Relaxed surfaces of AgAl3Sb2Te2 (P-4m2)

Miller indices refer to the conventional cell with roughly a = 4.4 Å, c = 12.4 Å. A slab's termination, or an adsorbate's site, needn't be the most stable one. Unless it was free, the lattice is the bulk crystal's, which may come from another functional.

A (001) slab (AgAl3Sb2Te2), relaxed in r2SCAN with the first 4 atoms held:
8
Lattice="4.3564 0 0 0 4.3564 0 0 0 25.3708" pbc="T T F"
Al 2.178 2.178 10.472
Sb 0 2.178 12.006
Al 0 0 13.552
Sb 2.178 0 15.099
Ag 0 0 7.329
Te 2.178 0 8.854
Al 2.178 2.178 16.696
Te 0 2.178 18.174
